Relaxed crystal structures

K3NiSiO5 (P1), relaxed in r2SCAN+U:
{"group": "P1", "cell": {"a": 5.319, "b": 6.287, "c": 10.656, "alpha": 84.04, "beta": 89.51, "gamma": 89.59}, "sites": [["K", "1a", 0, 0, 0], ["K", "1a", 0.0013, 0.2789, 0.6073], ["K", "1a", 0.4834, 0.6632, 0.0936], ["K", "1a", 0.4939, 0.5562, 0.4371], ["K", "1a", 0.4986, 0.2763, 0.8297], ["K", "1a", 0.9805, 0.8933, 0.3431], ["Ni", "1a", 0.4975, 0.7811, 0.7181], ["Ni", "1a", 0.9977, 0.774, 0.7193], ["Si", "1a", 0.4734, 0.1323, 0.1962], ["Si", "1a", 0.9711, 0.424, 0.2408], ["O", "1a", 0.0078, 0.4671, 0.3853], ["O", "1a", 0.1873, 0.2473, 0.2024], ["O", "1a", 0.245, 0.5956, 0.6872], ["O", "1a", 0.2503, 0.9571, 0.7539], ["O", "1a", 0.4802, 0.9239, 0.2964], ["O", "1a", 0.5152, 0.0888, 0.0517], ["O", "1a", 0.6868, 0.3087, 0.2343], ["O", "1a", 0.7371, 0.5975, 0.6847], ["O", "1a", 0.7582, 0.9599, 0.7488], ["O", "1a", 0.9798, 0.6326, 0.1409]]}

Cs3NiSiO5 (P21), relaxed in r2SCAN+U:
{"group": "P2_1", "cell": {"a": 7.727, "b": 6.544, "c": 9.95, "beta": 114.18}, "sites": [["Cs", "2a", 0.3933, 0.1646, 0.3229], ["Cs", "2a", 0.4085, 0.29, 0.9165], ["Cs", "2a", 0.9301, 0.2566, 0.5926], ["Ni", "2a", 0.0068, 0.0197, 0.0037], ["Si", "2a", 0.8954, 0.2715, 0.2237], ["O", "2a", 0.1252, 0.2754, 0.0486], ["O", "2a", -0.0838, 0.0549, 0.1425], ["O", "2a", 0.8628, 0.4659, 0.1071], ["O", "2a", 0.0806, 0.3071, 0.3753], ["O", "2a", 0.6999, 0.2498, 0.2461]]}

SrNiSi2O6 (C2/c), relaxed in r2SCAN+U:
{"group": "C2/c", "cell": {"a": 9.823, "b": 9.183, "c": 5.261, "beta": 104.9}, "sites": [["Sr", "4e", 0, 0.3009, 0.25], ["Ni", "4e", 0, 0.9079, 0.25], ["Si", "8f", 0.2834, 0.0909, 0.2108], ["O", "8f", 0.1145, 0.0784, 0.1361], ["O", "8f", 0.3537, 0.2461, 0.2915], ["O", "8f", 0.3469, 0.0151, 0.9774]]}

Cs3NiSiO5 (P1), relaxed in r2SCAN+U:
{"group": "P1", "cell": {"a": 5.051, "b": 6.225, "c": 13.956, "alpha": 90.21, "beta": 97.69, "gamma": 90.11}, "sites": [["Cs", "1a", 0, 0, 0], ["Cs", "1a", 0.0207, 0.5091, 0.1626], ["Cs", "1a", 0.3436, 0.5093, 0.6623], ["Cs", "1a", 0.4337, 0.0034, 0.8247], ["Cs", "1a", 0.5721, 0.9972, 0.2178], ["Cs", "1a", 0.8303, 0.9936, 0.6064], ["Ni", "1a", 0.4519, 0.319, 0.4129], ["Ni", "1a", 0.9539, 0.3188, 0.4129], ["Si", "1a", 0.4553, 0.4965, 0.983], ["Si", "1a", 0.9033, 0.4967, 0.8416], ["O", "1a", 0.1277, 0.4895, 0.9412], ["O", "1a", 0.1809, 0.2409, 0.3244], ["O", "1a", 0.2242, 0.2358, 0.5001], ["O", "1a", 0.5167, 0.7185, 0.0412], ["O", "1a", 0.5245, 0.2817, 0.0453], ["O", "1a", 0.6064, 0.492, 0.8834], ["O", "1a", 0.6821, 0.3916, 0.3254], ["O", "1a", 0.7244, 0.3884, 0.5012], ["O", "1a", 0.9231, 0.2821, 0.7782], ["O", "1a", 0.9248, 0.719, 0.7847]]}

Cs3NiSiO5 (P21), relaxed in r2SCAN+U:
{"group": "P2_1", "cell": {"a": 13.513, "b": 4.95, "c": 6.241, "beta": 95.15}, "sites": [["Cs", "2a", 0.094, 0.751, 0.4666], ["Cs", "2a", 0.2492, 0.7109, -0.0211], ["Cs", "2a", 0.349, 0.2285, 0.4768], ["Ni", "2a", 0.5002, 0.4674, 0.9999], ["Si", "2a", 0.0736, 0.2114, -0.0074], ["O", "2a", 0.028, 0.8963, -0.0204], ["O", "2a", 0.1181, 0.2726, 0.7673], ["O", "2a", 0.1532, 0.2378, 0.1998], ["O", "2a", 0.4493, 0.7174, 0.7977], ["O", "2a", 0.5943, 0.7177, 0.0576]]}

PbNiSi2O6 (C2/c), relaxed in r2SCAN+U:
{"group": "C2/c", "cell": {"a": 9.903, "b": 9.231, "c": 5.318, "beta": 105.1}, "sites": [["Pb", "4e", 0, 0.2898, 0.25], ["Ni", "4e", 0, 0.9056, 0.25], ["Si", "8f", 0.2829, 0.0895, 0.2122], ["O", "8f", 0.1129, 0.0786, 0.1355], ["O", "8f", 0.3531, 0.2451, 0.2881], ["O", "8f", 0.339, 0.0148, 0.9756]]}

SrNiSi2O6 (I4/m), relaxed in r2SCAN+U:
{"group": "I4/m", "cell": {"a": 6.941, "c": 10.811}, "sites": [["Sr", "4d", 0, 0.5, 0.25], ["Ni", "4e", 0, 0, 0.1271], ["Si", "8h", 0.242, 0.2978, 0], ["O", "8h", 0.4671, 0.2308, 0], ["O", "16i", 0.1422, 0.2293, 0.1271]]}

SrNiSi2O6 (I4/m), relaxed in r2SCAN+U:
{"group": "I4/m", "cell": {"a": 7.035, "c": 10.82}, "sites": [["Sr", "4d", 0, 0.5, 0.25], ["Ni", "4e", 0, 0, 0.1274], ["Si", "8h", 0.2422, 0.3046, 0], ["O", "8h", 0.4631, 0.2342, 0], ["O", "16i", 0.1425, 0.2365, 0.1264]]}

SrNiSi2O6 (I4), relaxed in r2SCAN+U:
{"group": "I4", "cell": {"a": 7.204, "c": 9.785}, "sites": [["Sr", "2a", 0, 0, 0], ["Sr", "2a", 0, 0, 0.4702], ["Ni", "4b", 0, 0.5, 0.4764], ["Si", "8c", 0.149, 0.2839, 0.7327], ["O", "8c", 0.0748, 0.7611, 0.7349], ["O", "8c", 0.11, 0.6954, 0.0929], ["O", "8c", 0.1136, 0.7057, 0.372]]}
